Relaxed point defects in Be2GaCuTe4 (I-4)

Each is one defect in a periodic cell, named by the atoms that it adds and removes. Nearby atoms may have rearranged, and its site needn't be the most stable one. Unless it was free, the lattice is the bulk crystal's, which may come from another functional.

Zn in place of one Ga atom (Be32Cu16Ga15Te64Zn, charge -1), relaxed in r2SCAN:
128
Lattice="0 -11.6851 -11.6401 -11.6851 0 -11.6401 11.6851 0 -11.6401" pbc="T T T"
Be -0.031 -8.773 -31.985
Te -1.49 -10.102 -30.588
Be -2.903 -8.782 -29.118
Be 2.908 -8.781 -29.063
Ga 0.001 -5.858 -29.105
Te -4.258 -10.201 -27.604
Te 1.584 -10.205 -27.615
Te -1.58 -7.337 -27.601
Be 2.912 -11.652 -26.206
Be 8.761 -11.683 -26.182
Cu 0.018 -8.773 -26.207
Be -2.918 -5.846 -26.192
Be 2.922 -5.845 -26.183
Te -1.421 -10.353 -24.793
Te 4.426 -10.35 -24.774
Te -7.266 -10.344 -24.774
Te -4.417 -7.183 -24.777
Te 1.419 -7.18 -24.776
Te -1.423 -4.508 -24.777
Be 5.843 -11.679 -23.269
Ga -2.913 -8.779 -23.297
Ga 2.924 -8.763 -23.299
Ga 8.763 -8.763 -23.275
Be -5.844 -5.843 -23.272
Be 0.006 -5.844 -23.271
Be 5.841 -5.843 -23.269
Ga -2.91 -2.915 -23.278
Ga 2.921 -2.924 -23.275
Be -0.001 0 -23.258
Te -10.348 -10.251 -21.769
Te -4.505 -10.25 -21.783
Te 7.183 -10.254 -21.781
Te 1.341 -10.249 -21.788
Te -7.186 -7.278 -21.783
Te -1.344 -7.279 -21.786
Te 4.5 -7.279 -21.783
Te -4.502 -4.407 -21.783
Te 1.335 -4.413 -21.784
Te -1.339 -1.434 -21.77
Cu 2.923 -11.683 -20.38
Cu 8.771 -11.67 -20.368
Be -5.847 -8.767 -20.361
Be 0.002 -8.762 -20.369
Be 5.847 -8.762 -20.366
Cu -2.917 -5.84 -20.374
Cu 2.923 -5.84 -20.378
Be -5.841 -2.918 -20.362
Be 5.838 -2.923 -20.366
Cu 2.914 -0.016 -20.369
Be 0.03 -2.913 -20.345
Te -7.348 -10.102 -18.959
Te -1.498 -10.102 -18.958
Te 4.346 -10.102 -18.956
Te -10.185 -7.43 -18.955
Te -4.347 -7.424 -18.957
Te 1.497 -7.423 -18.955
Te 7.343 -7.427 -18.955
Te -7.339 -4.261 -18.956
Te -1.502 -4.256 -18.954
Te 4.343 -4.259 -18.954
Te -4.339 -1.584 -18.96
Te 1.49 -1.584 -18.949
Be -2.925 -8.763 -17.45
Be 2.923 -8.762 -17.451
Ga -5.844 -5.844 -17.453
Ga -0.003 -5.829 -17.466
Ga 5.843 -5.844 -17.489
Be -8.763 -2.923 -17.45
Be 2.901 -2.906 -17.479
Be 8.761 -2.924 -17.45
Ga -5.829 -0.001 -17.469
Zn -0.002 -0.004 -17.468
Ga 5.826 -0.001 -17.469
Be -2.912 -2.907 -17.424
Te -4.265 -10.2 -15.965
Te 1.58 -10.198 -15.961
Te -7.422 -7.327 -15.962
Te -1.582 -7.328 -15.962
Te 4.266 -7.326 -15.964
Te -10.104 -4.357 -15.962
Te -4.267 -4.359 -15.962
Te 7.419 -4.36 -15.965
Te 1.578 -4.35 -15.963
Te -7.422 -1.485 -15.964
Te -1.587 -1.485 -15.974
Te 4.256 -1.486 -15.964
Cu -5.843 -8.763 -14.556
Cu -0.002 -8.763 -14.555
Cu 5.847 -8.768 -14.564
Be 2.917 -5.839 -14.553
Cu -5.843 -2.922 -14.555
Cu -0.018 -2.915 -14.567
Cu 5.84 -2.917 -14.564
Be -2.914 -0.036 -14.566
Be -2.924 -5.84 -14.543
Be -8.762 -0.001 -14.542
Te 1.42 -1.334 -13.151
Te -1.423 -10.347 -13.132
Te -4.419 -7.182 -13.133
Te 1.423 -7.177 -13.136
Te -7.268 -4.503 -13.135
Te -1.42 -4.506 -13.137
Te 4.417 -4.503 -13.139
Te -10.262 -1.338 -13.13
Te -4.427 -1.335 -13.132
Te 7.266 -1.341 -13.133
Ga -2.926 -2.924 -11.658
Ga 2.911 -2.91 -11.657
Ga 2.908 -8.771 -11.639
Be -0.008 -5.843 -11.631
Be -5.845 -0.007 -11.629
Be -0.001 -0.001 -11.642
Te -1.337 -7.273 -10.144
Te -4.501 -4.407 -10.142
Te 1.342 -4.407 -10.145
Te -7.184 -1.432 -10.141
Te -1.342 -1.437 -10.148
Te 4.502 -1.436 -10.144
Cu -2.921 -5.844 -8.738
Cu 2.917 -5.846 -8.733
Be -0.003 -2.923 -8.728
Cu -2.921 -0.002 -8.74
Te -1.497 -4.262 -7.313
Te -4.346 -1.583 -7.316
Te 1.498 -1.582 -7.319
Ga -0.001 0 -5.826
Te -1.581 -1.486 -4.32
Cu 0.003 -2.921 -2.914
